Relaxed surfaces of Zr3Ga2 (P4/mbm)

Miller indices refer to the conventional cell with roughly a = 7.3 Å, c = 3.7 Å. A slab's termination, or an adsorbate's site, needn't be the most stable one. Unless it was free, the lattice is the bulk crystal's, which may come from another functional.

A (001) slab (16 Ga and 24 Zr atoms, net moment 3.3 μB), relaxed in r2SCAN with the first 20 atoms held:
40
Lattice="7.3262 0 0 0 7.3262 0 0 0 28.0399" pbc="T T F"
Zr 4.917 1.254 6.366
Zr 1.254 2.409 6.366
Zr 6.072 4.917 6.366
Zr 2.409 6.072 6.366
Zr 0 0 8.117
Ga 2.75 0.913 8.117
Ga 6.413 2.75 8.117
Zr 3.663 3.663 8.117
Ga 0.913 4.576 8.117
Ga 4.576 6.413 8.117
Zr 4.959 1.295 9.976
Zr 1.295 2.368 9.976
Zr 6.031 4.959 9.976
Zr 2.368 6.031 9.976
Zr 0 0 11.839
Ga 2.769 0.894 11.839
Ga 6.432 2.769 11.839
Zr 3.663 3.663 11.839
Ga 0.894 4.557 11.839
Ga 4.557 6.432 11.839
Zr 4.957 1.294 13.692
Zr 1.294 2.369 13.692
Zr 6.032 4.957 13.692
Zr 2.369 6.032 13.692
Ga 2.763 0.9 15.532
Ga 6.426 2.763 15.532
Ga 0.9 4.563 15.532
Ga 4.563 6.426 15.532
Zr 0 0 15.591
Zr 3.663 3.663 15.591
Zr 4.966 1.303 17.402
Zr 1.303 2.36 17.402
Zr 6.023 4.966 17.402
Zr 2.36 6.023 17.402
Zr 0 0 19.062
Ga 2.781 0.882 19.094
Ga 6.444 2.781 19.094
Zr 3.663 3.663 19.062
Ga 0.882 4.545 19.094
Ga 4.545 6.444 19.094

A (001) slab with H added as an adsorbate (16 Ga, 1 H and 24 Zr atoms, net moment 2.8 μB), relaxed in r2SCAN with the first 20 atoms held:
41
Lattice="7.3262 0 0 0 7.3262 0 0 0 28.0399" pbc="T T F"
Zr 0 0 6.449
Ga 2.781 0.882 6.43
Ga 6.444 2.781 6.43
Zr 3.663 3.663 6.449
Ga 0.882 4.545 6.43
Ga 4.545 6.444 6.43
Zr 4.966 1.303 8.121
Zr 1.303 2.36 8.121
Zr 6.023 4.966 8.121
Zr 2.36 6.023 8.121
Zr 0 0 9.976
Ga 2.769 0.894 9.976
Ga 6.432 2.769 9.976
Zr 3.663 3.663 9.976
Ga 0.894 4.557 9.976
Ga 4.557 6.432 9.976
Zr 4.959 1.295 11.839
Zr 1.295 2.368 11.839
Zr 6.031 4.959 11.839
Zr 2.368 6.031 11.839
Zr 0 0 13.684
Ga 2.766 0.897 13.693
Ga 6.429 2.765 13.694
Zr 3.663 3.663 13.683
Ga 0.897 4.561 13.694
Ga 4.56 6.43 13.694
Zr 4.949 1.287 15.556
Zr 1.291 2.373 15.551
Zr 6.034 4.953 15.551
Zr 2.378 6.039 15.554
Ga 2.734 0.926 17.422
Ga 6.409 2.743 17.399
Zr 3.664 3.663 17.418
Ga 0.919 4.583 17.394
Ga 4.589 6.4 17.422
Zr 0 7.326 17.418
Zr 4.897 1.238 19.147
Zr 2.424 6.087 19.147
Zr 1.205 2.466 19.196
Zr 6.126 4.865 19.194
H 0.016 3.681 20.351

A (001) slab with H added as an adsorbate (16 Ga, 1 H and 24 Zr atoms, net moment 3.7 μB), relaxed in r2SCAN with the first 20 atoms held:
41
Lattice="7.3262 0 0 0 7.3262 0 0 0 28.0399" pbc="T T F"
Zr 0 0 6.449
Ga 2.781 0.882 6.43
Ga 6.444 2.781 6.43
Zr 3.663 3.663 6.449
Ga 0.882 4.545 6.43
Ga 4.545 6.444 6.43
Zr 4.966 1.303 8.121
Zr 1.303 2.36 8.121
Zr 6.023 4.966 8.121
Zr 2.36 6.023 8.121
Zr 0 0 9.976
Ga 2.769 0.894 9.976
Ga 6.432 2.769 9.976
Zr 3.663 3.663 9.976
Ga 0.894 4.557 9.976
Ga 4.557 6.432 9.976
Zr 4.959 1.295 11.839
Zr 1.295 2.368 11.839
Zr 6.031 4.959 11.839
Zr 2.368 6.031 11.839
Zr 0.002 0 13.682
Ga 2.767 0.9 13.682
Ga 6.43 2.758 13.705
Zr 3.663 3.662 13.674
Ga 0.899 4.561 13.708
Ga 4.561 6.437 13.678
Zr 5.996 4.952 15.53
Zr 2.404 6.066 15.546
Zr 4.925 1.29 15.564
Zr 1.315 2.354 15.557
Ga 0.891 4.595 17.291
Zr 7.322 0.014 17.372
Ga 6.397 2.769 17.406
Ga 4.563 6.387 17.422
Ga 2.75 0.922 17.507
Zr 3.669 3.659 17.47
Zr 6.196 5.013 19.144
Zr 2.319 5.978 19.142
Zr 5.029 1.148 19.163
Zr 1.231 2.556 19.158
H 2.841 3.923 19.393
